Relaxed crystal structures

SmAgO2 (R-3m), relaxed in r2SCAN:
{"group": "R-3m", "cell": {"a": 3.631, "c": 18.625}, "sites": [["Ag", "3a", 0, 0, 0], ["Sm", "3b", 0, 0, 0.5], ["O", "6c", 0, 0, 0.1101]]}
